Relaxed structures from a DFT study of Al(CH2CHCH2)Cl adsorbed on Al/Co-terminated CoAl(110)

They can include metastable forms and reference structures, such as a clean host or a free molecule. Learned potentials proposed many of the starting structures, and made any amorphous part.

A slab (Al33C3ClCo32H5), relaxed in rev-vdW-DF2 with the first 32 atoms held:
74
Lattice="9.8332 0 0 -3.2777 9.2708 0 0 0 22.5" pbc="T T F"
Al 0 0 6
Co 2.458 0 6
Al 4.917 0 6
Co 7.375 0 6
Co -0.819 2.318 6
Al 1.639 2.318 6
Co 4.097 2.318 6
Al 6.555 2.318 6
Al -1.639 4.635 6
Co 0.819 4.635 6
Al 3.278 4.635 6
Co 5.736 4.635 6
Co -2.458 6.953 6
Al 0 6.953 6
Co 2.458 6.953 6
Al 4.917 6.953 6
Co 0.819 1.159 8.007
Al 3.278 1.159 8.007
Co 5.736 1.159 8.007
Al 8.194 1.159 8.007
Al 0 3.477 8.007
Co 2.458 3.477 8.007
Al 4.917 3.477 8.007
Co 7.375 3.477 8.007
Co -0.819 5.794 8.007
Al 1.639 5.794 8.007
Co 4.097 5.794 8.007
Al 6.555 5.794 8.007
Al -1.639 8.112 8.007
Co 0.819 8.112 8.007
Al 3.278 8.112 8.007
Co 5.736 8.112 8.007
Al 0.003 0.005 10.046
Co 2.452 0.008 10.004
Al 1.627 2.327 10.014
Co 4.079 2.326 10.009
Al 6.554 2.314 10.004
Co 9.016 2.307 10.007
Co 0.827 4.64 10.004
Co 5.729 4.627 9.999
Al 8.179 4.645 10.017
Co 2.465 6.944 9.994
Al 4.923 6.948 10.009
Co -2.459 6.963 9.991
Al 0 6.956 9.991
Al 1.654 9.261 10.018
Co 4.106 9.269 9.997
Al 3.273 4.628 10.056
Co 7.345 3.442 11.939
Co 4.133 5.805 11.947
Co -0.797 5.851 11.921
Co 5.736 8.082 11.945
Al 3.309 1.15 12.02
Co 0.846 1.234 12.039
Co 5.753 1.153 11.96
Al -0.086 3.552 12.03
Co 0.82 8.091 11.952
Co 2.391 3.4 12.093
Al 4.908 3.46 12.131
Al 1.659 5.794 12.133
Al 6.586 5.778 12.13
Al -1.635 8.127 12.125
Al 3.289 8.1 12.113
Al 8.195 1.138 12.16
H 1.028 1.449 13.743
C 2.038 2.055 13.719
Al 4.693 0.113 13.933
C 1.782 3.459 14.013
H 0.745 3.726 14.28
C 3.095 1.3 14.527
H 2.49 3.971 14.674
H 2.575 0.579 15.185
H 3.625 2.023 15.171
Cl 2.346 8.693 15.728

A slab (Al33C3ClCo32H5), relaxed in rev-vdW-DF2 with the first 32 atoms held:
74
Lattice="9.8332 0 0 -3.2777 9.2708 0 0 0 22.5" pbc="T T F"
Al 0 0 6
Co 2.458 0 6
Al 4.917 0 6
Co 7.375 0 6
Co -0.819 2.318 6
Al 1.639 2.318 6
Co 4.097 2.318 6
Al 6.555 2.318 6
Al -1.639 4.635 6
Co 0.819 4.635 6
Al 3.278 4.635 6
Co 5.736 4.635 6
Co -2.458 6.953 6
Al 0 6.953 6
Co 2.458 6.953 6
Al 4.917 6.953 6
Co 0.819 1.159 8.007
Al 3.278 1.159 8.007
Co 5.736 1.159 8.007
Al 8.194 1.159 8.007
Al 0 3.477 8.007
Co 2.458 3.477 8.007
Al 4.917 3.477 8.007
Co 7.375 3.477 8.007
Co -0.819 5.794 8.007
Al 1.639 5.794 8.007
Co 4.097 5.794 8.007
Al 6.555 5.794 8.007
Al -1.639 8.112 8.007
Co 0.819 8.112 8.007
Al 3.278 8.112 8.007
Co 5.736 8.112 8.007
Co 2.448 0.003 10
Al 4.904 0.008 10.007
Co -0.812 2.314 9.99
Al 1.633 2.31 10.01
Co 4.083 2.329 9.99
Al 6.56 2.313 9.999
Al -1.625 4.632 10.002
Co 0.836 4.631 9.993
Al 3.287 4.65 10.047
Co 5.722 4.647 10.001
Co 2.478 6.943 10.012
Al -0.004 6.958 10.007
Co 7.354 6.968 10.002
Co 4.113 9.248 10.001
Al 6.55 9.267 10.044
Al 4.916 6.947 10.074
Co 0.824 1.182 11.948
Co 5.741 1.16 11.914
Co 7.396 3.47 11.924
Co -0.826 5.801 11.917
Co 0.8 8.131 11.937
Al 4.963 3.432 12.047
Co 2.456 3.478 11.959
Al 6.611 5.745 12.039
Al 8.179 1.188 12.065
Al 1.585 5.827 12.069
Al -1.641 8.1 12.115
Co 5.722 8.103 12.126
Al 3.228 8.161 12.061
Al 3.289 1.178 12.163
Al 0.012 3.502 12.16
Co 4.115 5.803 12.23
Al 3.12 4.371 13.915
C 4.894 7.715 14.023
C 6.245 8.189 14.11
C 4.524 6.294 14.258
H 4.112 8.434 14.316
H 6.997 7.487 14.495
H 6.4 9.21 14.473
H 5.371 5.724 14.675
H 3.719 6.284 15.017
Cl 2.974 3.906 15.979

A slab (Al33C3ClCo32H5), relaxed in rev-vdW-DF2 with the first 32 atoms held:
74
Lattice="9.8332 0 0 -3.2777 9.2708 0 0 0 22.5" pbc="T T F"
Al 0 0 6
Co 2.458 0 6
Al 4.917 0 6
Co 7.375 0 6
Co -0.819 2.318 6
Al 1.639 2.318 6
Co 4.097 2.318 6
Al 6.555 2.318 6
Al -1.639 4.635 6
Co 0.819 4.635 6
Al 3.278 4.635 6
Co 5.736 4.635 6
Co -2.458 6.953 6
Al 0 6.953 6
Co 2.458 6.953 6
Al 4.917 6.953 6
Co 0.819 1.159 8.007
Al 3.278 1.159 8.007
Co 5.736 1.159 8.007
Al 8.194 1.159 8.007
Al 0 3.477 8.007
Co 2.458 3.477 8.007
Al 4.917 3.477 8.007
Co 7.375 3.477 8.007
Co -0.819 5.794 8.007
Al 1.639 5.794 8.007
Co 4.097 5.794 8.007
Al 6.555 5.794 8.007
Al -1.639 8.112 8.007
Co 0.819 8.112 8.007
Al 3.278 8.112 8.007
Co 5.736 8.112 8.007
Al 0.006 0.006 10.013
Co 7.379 0.009 9.995
Al 1.649 2.299 10.01
Co 4.103 2.314 9.991
Al 6.552 2.322 10.04
Co 8.993 2.318 9.989
Co 0.817 4.644 9.992
Al 3.285 4.642 9.992
Co 5.741 4.635 10.012
Al 8.187 4.642 10.014
Co -2.447 6.948 10.017
Co 2.449 6.949 9.998
Al 4.905 6.967 10.023
Co -0.815 9.261 10.002
Al 1.644 9.264 10.011
Al -0.008 6.942 10.063
Co 5.735 1.13 11.941
Co 2.484 3.478 11.925
Co 4.069 5.762 11.937
Co 5.761 8.166 11.94
Co 0.828 1.171 11.983
Al 0.032 3.447 11.953
Co 7.404 3.527 12.03
Co 0.846 8.124 11.954
Al 3.291 1.157 12.13
Al 8.202 1.178 12.149
Al 4.904 3.455 12.13
Co -0.874 5.685 12.114
Al 1.621 5.766 12.136
Al 6.483 5.868 12.065
Al -1.621 8.123 12.14
Al 3.304 8.096 12.13
C 7.825 4.88 13.654
H 7.513 3.76 13.773
Al 1.569 2.751 13.98
C -0.648 5.108 14.137
H 7.057 5.48 14.189
H -0.498 6.084 14.611
C 0.148 4.001 14.782
H -0.534 3.307 15.308
Cl 2.51 1.73 15.616
H 0.801 4.449 15.554

A slab (Al33C3ClCo32H5), relaxed in rev-vdW-DF2 with the first 32 atoms held:
74
Lattice="9.8332 0 0 -3.2777 9.2708 0 0 0 22.5" pbc="T T F"
Al 0 0 6
Co 2.458 0 6
Al 4.917 0 6
Co 7.375 0 6
Co -0.819 2.318 6
Al 1.639 2.318 6
Co 4.097 2.318 6
Al 6.555 2.318 6
Al -1.639 4.635 6
Co 0.819 4.635 6
Al 3.278 4.635 6
Co 5.736 4.635 6
Co -2.458 6.953 6
Al 0 6.953 6
Co 2.458 6.953 6
Al 4.917 6.953 6
Co 0.819 1.159 8.007
Al 3.278 1.159 8.007
Co 5.736 1.159 8.007
Al 8.194 1.159 8.007
Al 0 3.477 8.007
Co 2.458 3.477 8.007
Al 4.917 3.477 8.007
Co 7.375 3.477 8.007
Co -0.819 5.794 8.007
Al 1.639 5.794 8.007
Co 4.097 5.794 8.007
Al 6.555 5.794 8.007
Al -1.639 8.112 8.007
Co 0.819 8.112 8.007
Al 3.278 8.112 8.007
Co 5.736 8.112 8.007
Al 4.921 0 10.025
Co 7.371 0.005 10.001
Al 1.621 2.328 10.015
Co 4.101 2.305 10.004
Co 8.997 2.323 9.991
Al -1.633 4.642 10.011
Co 0.812 4.646 10.004
Al 3.275 4.637 10.001
Co 5.747 4.622 9.992
Co -2.444 6.948 10.001
Al 4.932 6.94 10.012
Co 2.445 6.962 9.998
Al -3.271 9.27 9.999
Co -0.804 9.268 10.003
Al 6.539 2.298 10.056
Al 0.007 6.963 10.054
Co 0.804 1.128 11.922
Co 2.456 3.516 11.931
Co 4.087 5.765 11.923
Co 5.781 8.119 11.927
Co 7.383 3.484 11.968
Co -0.829 5.776 11.959
Al 3.381 8.052 12.032
Co 5.676 1.072 12.128
Al 3.203 1.233 12.061
Al 8.197 1.161 12.1
Al -0.002 3.439 12.143
Al 4.92 3.483 12.092
Al 1.638 5.812 12.139
Al 6.53 5.777 12.144
Al -1.616 8.112 12.12
Co 0.899 8.178 12.056
C 4.557 0.288 13.685
H 1.078 8.406 13.781
C 5.863 0.673 14.19
H 3.728 0.814 14.204
Al 7.228 3.269 14.236
H 3.28 9.115 14.386
C 6.078 1.85 15.082
H 5.123 2.377 15.276
Cl 8.115 4.545 15.722
H 6.5 1.55 16.055

A slab (Al33C3ClCo32H5), relaxed in rev-vdW-DF2 with the first 32 atoms held:
74
Lattice="9.8332 0 0 -3.2777 9.2708 0 0 0 22.5" pbc="T T F"
Al 0 0 6
Co 2.458 0 6
Al 4.917 0 6
Co 7.375 0 6
Co -0.819 2.318 6
Al 1.639 2.318 6
Co 4.097 2.318 6
Al 6.555 2.318 6
Al -1.639 4.635 6
Co 0.819 4.635 6
Al 3.278 4.635 6
Co 5.736 4.635 6
Co -2.458 6.953 6
Al 0 6.953 6
Co 2.458 6.953 6
Al 4.917 6.953 6
Co 0.819 1.159 8.007
Al 3.278 1.159 8.007
Co 5.736 1.159 8.007
Al 8.194 1.159 8.007
Al 0 3.477 8.007
Co 2.458 3.477 8.007
Al 4.917 3.477 8.007
Co 7.375 3.477 8.007
Co -0.819 5.794 8.007
Al 1.639 5.794 8.007
Co 4.097 5.794 8.007
Al 6.555 5.794 8.007
Al -1.639 8.112 8.007
Co 0.819 8.112 8.007
Al 3.278 8.112 8.007
Co 5.736 8.112 8.007
Co 7.37 0 9.992
Al 1.631 2.329 10.044
Co 4.083 2.329 10.007
Al 6.565 2.324 10.008
Co 9.012 2.318 9.999
Al -1.64 4.638 10.02
Co 0.836 4.63 10.024
Co 5.734 4.635 9.998
Co -2.452 6.953 9.991
Al 0.003 6.961 10.021
Co 2.463 6.952 9.998
Al 4.926 6.958 10.007
Co -0.83 9.268 9.982
Al 1.636 9.259 10.013
Al 6.544 9.263 9.999
Al 3.274 4.63 10.052
Co 0.758 1.109 11.917
Co 5.735 1.148 11.928
Co 7.377 3.472 11.948
Co -0.807 5.804 11.932
Co 4.131 5.829 11.924
Co 5.748 8.117 11.935
Al 3.222 1.167 12.006
Co 0.825 8.147 11.987
Al 4.934 3.445 12.104
Al -0.004 3.477 12.104
Co 2.472 3.471 12.135
Al 1.639 5.825 12.107
Al 6.573 5.801 12.138
Al 3.299 8.118 12.143
Al 8.156 1.145 12.182
Al -1.628 8.101 12.162
Al 4.82 0.429 13.996
C 3.19 3.079 14.13
C 1.948 3.791 14.105
H 4.058 3.723 14.355
H 1.963 4.84 14.434
H 1.071 3.257 14.494
H 2.377 1.169 14.746
C 3.349 1.694 14.705
Cl 2.46 8.639 15.622
H 3.697 1.803 15.753
